Relaxed point defects in MgCdTe2 (R3m)

Each is one defect in a periodic cell, named by the atoms that it adds and removes. Nearby atoms may have rearranged, and its site needn't be the most stable one. Unless it was free, the lattice is the bulk crystal's, which may come from another functional.

One interstitial Mg atom (Cd24Mg25Te48, charge +2), relaxed in r2SCAN+rVV10:
97
Lattice="13.754 7.9409 0 13.754 -7.9409 0 -4.5847 5.2939 -14.9329" pbc="T T T"
Mg 2.284 1.337 -14.88
Mg 6.88 1.345 -14.884
Mg 11.477 1.333 -14.884
Mg 16.03 1.315 -14.883
Mg 0.017 5.302 -14.882
Mg 4.587 5.284 -14.881
Mg 9.172 5.281 -14.883
Mg 13.744 5.302 -14.885
Mg 11.481 9.259 -14.883
Mg 9.274 -2.582 -14.832
Mg 18.238 5.358 -14.831
Mg 6.877 9.155 -14.824
Te 20.633 3.979 -14.052
Te 4.59 0.034 -14.019
Te 9.171 0.035 -14.018
Te 13.75 -0.004 -14.025
Te -2.264 3.958 -14.02
Te 2.297 3.974 -14.027
Te 6.88 3.98 -14.026
Te 11.465 3.972 -14.033
Te 16.024 3.957 -14.02
Te 4.56 7.931 -14.017
Te 9.199 7.929 -14.023
Te 13.764 7.939 -14.03
Cd 4.571 0.023 -11.19
Cd 9.197 0.017 -11.19
Cd 13.757 -0.004 -11.202
Cd -2.257 3.985 -11.193
Cd 2.304 3.976 -11.203
Cd 6.882 3.973 -11.204
Cd 11.467 3.966 -11.21
Cd 16.021 3.982 -11.192
Cd 4.578 7.912 -11.187
Cd 9.177 7.91 -11.195
Cd 13.764 7.942 -11.208
Cd 20.634 3.974 -10.999
Te 9.204 10.571 -10.251
Te 6.883 -1.288 -10.24
Te 11.469 -1.32 -10.223
Te 0.018 2.643 -10.236
Te 13.751 2.641 -10.229
Te 18.315 2.633 -10.245
Te 4.593 2.659 -10.227
Te 9.175 2.658 -10.23
Te 2.287 6.615 -10.221
Te 6.881 6.618 -10.227
Te 11.479 6.612 -10.238
Te 16.052 6.621 -10.229
Mg 9.157 2.637 -7.457
Mg 13.774 2.631 -7.458
Mg 0.011 2.67 -7.464
Mg 4.597 2.654 -7.453
Mg 22.928 2.67 -7.458
Mg 6.861 6.614 -7.454
Mg 11.468 6.615 -7.469
Mg 16.072 6.609 -7.456
Mg 6.883 -1.319 -7.442
Mg 11.467 -1.329 -7.448
Mg 16.049 -1.324 -7.444
Mg 18.335 2.651 -7.449
Te 9.174 -2.639 -6.57
Te 13.758 -2.64 -6.57
Te 2.289 1.317 -6.594
Te 6.876 1.323 -6.57
Te 11.465 1.338 -6.588
Te 16.059 1.321 -6.571
Te 20.649 1.325 -6.592
Te 4.584 5.292 -6.571
Te 9.174 5.298 -6.604
Te 13.761 5.292 -6.606
Te 18.354 5.29 -6.572
Te 11.469 9.265 -6.611
Cd 9.174 -2.627 -3.76
Cd 13.764 -2.632 -3.766
Cd 18.326 -2.648 -3.767
Cd 11.471 1.133 -3.81
Cd 6.875 1.316 -3.763
Cd 16.066 1.313 -3.764
Cd 2.471 1.424 -3.818
Cd 20.473 1.426 -3.809
Cd 25.225 1.468 -3.831
Cd 9.048 5.225 -3.826
Cd 13.885 5.217 -3.828
Cd 18.361 5.295 -3.763
Te 22.922 0.01 -2.766
Te 11.466 3.964 -2.76
Te 13.769 7.944 -2.767
Te 16.034 -3.954 -2.74
Te 11.469 -3.919 -2.737
Te 4.598 -0.019 -2.739
Te 9.155 0.012 -2.737
Te 13.787 0.008 -2.739
Te 18.343 -0.02 -2.742
Te 6.834 3.948 -2.736
Te 16.101 3.946 -2.737
Te 20.657 3.993 -2.737
Mg 11.469 6.621 -1.929

One interstitial Cd atom (Cd25Mg24Te48, charge +2), relaxed in r2SCAN+rVV10:
97
Lattice="13.754 7.9409 0 13.754 -7.9409 0 -4.5847 5.2939 -14.9329" pbc="T T T"
Mg 9.259 -2.594 -14.86
Mg 2.286 1.335 -14.884
Mg 6.882 1.346 -14.888
Mg 11.474 1.327 -14.89
Mg 16.034 1.317 -14.885
Mg 0.013 5.303 -14.89
Mg 4.588 5.287 -14.885
Mg 9.175 5.282 -14.888
Mg 13.747 5.301 -14.89
Mg 11.482 9.257 -14.891
Mg 18.253 5.353 -14.847
Mg 6.883 9.161 -14.847
Te 4.593 0.031 -14.029
Te 9.169 0.025 -14.032
Te 13.751 -0.002 -14.034
Te -2.269 3.958 -14.04
Te 2.296 3.976 -14.038
Te 6.882 3.982 -14.036
Te 11.467 3.969 -14.042
Te 16.03 3.96 -14.033
Te 20.635 3.971 -14.005
Te 4.566 7.934 -14.026
Te 9.2 7.93 -14.031
Te 13.765 7.939 -14.038
Cd 4.566 0.024 -11.202
Cd 9.195 0.013 -11.206
Cd 13.756 -0.006 -11.212
Cd -2.264 3.982 -11.215
Cd 2.298 3.976 -11.214
Cd 6.882 3.975 -11.215
Cd 11.462 3.966 -11.219
Cd 16.014 3.985 -11.209
Cd 4.579 7.907 -11.2
Cd 9.175 7.91 -11.205
Cd 13.758 7.941 -11.218
Cd 20.624 3.972 -10.945
Te 9.205 10.568 -10.251
Te 6.878 -1.28 -10.239
Te 11.467 -1.326 -10.242
Te 0.01 2.643 -10.249
Te 13.748 2.64 -10.243
Te 18.297 2.625 -10.247
Te 4.591 2.661 -10.241
Te 9.171 2.654 -10.241
Te 2.286 6.615 -10.231
Te 6.881 6.616 -10.234
Te 11.475 6.611 -10.245
Te 16.047 6.621 -10.243
Mg 11.463 -1.337 -7.47
Mg 16.047 -1.325 -7.455
Mg 9.154 2.645 -7.469
Mg 13.77 2.636 -7.473
Mg 0.002 2.671 -7.478
Mg 4.601 2.66 -7.47
Mg 18.317 2.654 -7.456
Mg 22.929 2.67 -7.459
Mg 6.864 6.611 -7.462
Mg 11.465 6.618 -7.476
Mg 16.066 6.607 -7.472
Mg 6.88 -1.312 -7.443
Te 9.17 -2.638 -6.578
Te 13.754 -2.641 -6.582
Te 2.289 1.322 -6.626
Te 6.876 1.33 -6.575
Te 11.461 1.331 -6.618
Te 16.047 1.319 -6.577
Te 20.636 1.33 -6.615
Te 4.584 5.295 -6.581
Te 9.176 5.301 -6.605
Te 13.757 5.294 -6.615
Te 18.349 5.294 -6.58
Te 11.466 9.265 -6.613
Cd 2.512 1.453 -3.858
Cd 9.171 -2.633 -3.768
Cd 13.765 -2.64 -3.778
Cd 18.338 -2.644 -3.776
Cd 11.466 1.076 -3.849
Cd 6.88 1.329 -3.769
Cd 16.051 1.321 -3.772
Cd 20.413 1.456 -3.842
Cd 25.215 1.467 -3.831
Cd 9.063 5.233 -3.823
Cd 13.88 5.228 -3.835
Cd 18.351 5.303 -3.771
Te 22.865 0.045 -2.789
Te 11.472 3.905 -2.79
Te 13.809 7.975 -2.798
Te 11.468 -3.917 -2.741
Te 16.042 -3.946 -2.748
Te 4.603 -0.013 -2.749
Te 9.148 0.005 -2.743
Te 13.784 0 -2.746
Te 18.325 -0.018 -2.748
Te 6.843 3.957 -2.738
Te 16.096 3.951 -2.743
Te 20.648 4.002 -2.742
Cd 11.456 6.618 -1.944

One Cd vacancy (Cd23Mg24Te48, charge -2), relaxed in r2SCAN+rVV10:
95
Lattice="13.754 7.9409 0 13.754 -7.9409 0 -4.5847 5.2939 -14.9329" pbc="T T T"
Te 4.587 0.023 -14.07
Te 9.16 0.011 -14.054
Te 2.313 3.962 -14.064
Te 6.868 3.966 -14.061
Te 13.762 0.001 -14.042
Te -2.282 3.972 -14.043
Te 11.464 3.972 -14.034
Te 16.054 3.976 -14.04
Te 20.633 3.976 -14.042
Te 4.587 7.928 -14.05
Te 9.169 7.94 -14.037
Te 13.766 7.947 -14.049
Cd 4.599 0.002 -11.255
Cd 9.161 -0.006 -11.223
Cd 13.745 -0.007 -11.208
Cd -2.296 3.976 -11.209
Cd 2.302 3.963 -11.25
Cd 6.875 3.968 -11.246
Cd 11.456 3.974 -11.201
Cd 16.048 3.97 -11.208
Cd 20.641 3.981 -11.208
Cd 4.582 7.934 -11.222
Cd 13.763 7.946 -11.219
Cd 9.167 7.955 -11.204
Te 6.872 -1.318 -10.219
Te 11.456 -1.319 -10.219
Te 4.588 2.644 -10.226
Te 9.165 2.646 -10.224
Te 13.754 2.647 -10.217
Te 18.343 2.643 -10.227
Te 0.007 2.653 -10.227
Te 2.292 6.61 -10.225
Te 6.878 6.613 -10.225
Te 11.466 6.625 -10.218
Te 16.058 6.622 -10.227
Te 9.172 10.592 -10.212
Mg 6.985 -1.392 -7.4
Mg 11.343 -1.391 -7.399
Mg 16.018 -1.341 -7.425
Mg 4.612 2.625 -7.429
Mg 9.168 2.622 -7.42
Mg 13.728 2.629 -7.415
Mg -0.018 2.66 -7.423
Mg 18.355 2.653 -7.421
Mg 22.919 2.777 -7.393
Mg 6.879 6.641 -7.425
Mg 16.074 6.607 -7.427
Mg 11.46 6.652 -7.415
Te 2.291 1.326 -6.569
Te 16.048 1.32 -6.567
Te 4.585 5.289 -6.575
Te 9.172 5.29 -6.568
Te 13.757 5.296 -6.571
Te 13.732 -2.64 -6.549
Te 6.883 1.299 -6.547
Te 11.457 1.301 -6.547
Te 20.644 1.332 -6.55
Te 18.355 5.295 -6.55
Te 11.447 9.283 -6.545
Te 9.164 -2.648 -6.364
Cd 13.607 -2.729 -3.679
Cd 18.34 -2.656 -3.734
Cd 7.037 1.239 -3.678
Cd 11.316 1.237 -3.677
Cd 2.326 1.31 -3.723
Cd 16.03 1.31 -3.722
Cd 20.628 1.485 -3.68
Cd 25.225 1.507 -3.674
Cd 18.48 5.205 -3.681
Cd 9.175 5.326 -3.722
Cd 13.751 5.299 -3.729
Te 11.198 -3.807 -2.859
Te 9.179 -0.305 -2.855
Te 20.881 4.111 -2.857
Te 16.022 -3.96 -2.78
Te 4.619 -0.016 -2.788
Te 13.734 -0.012 -2.782
Te 18.361 0.006 -2.779
Te 22.929 0.034 -2.788
Te 6.887 3.947 -2.784
Te 11.46 3.944 -2.78
Te 16.066 3.98 -2.781
Te 13.741 7.962 -2.781
Mg 11.469 -3.967 -0.141
Mg 9.175 0.005 -0.138
Mg 20.626 3.968 -0.139
Mg 13.763 -7.933 0.001
Mg 16.047 -3.975 0.001
Mg 4.609 -0.009 -0.013
Mg 13.741 -0.008 -0.007
Mg 18.338 0.005 0.001
Mg 22.928 0.026 -0.013
Mg 6.888 3.974 -0.003
Mg 11.457 3.974 0.001
Mg 16.049 3.966 0
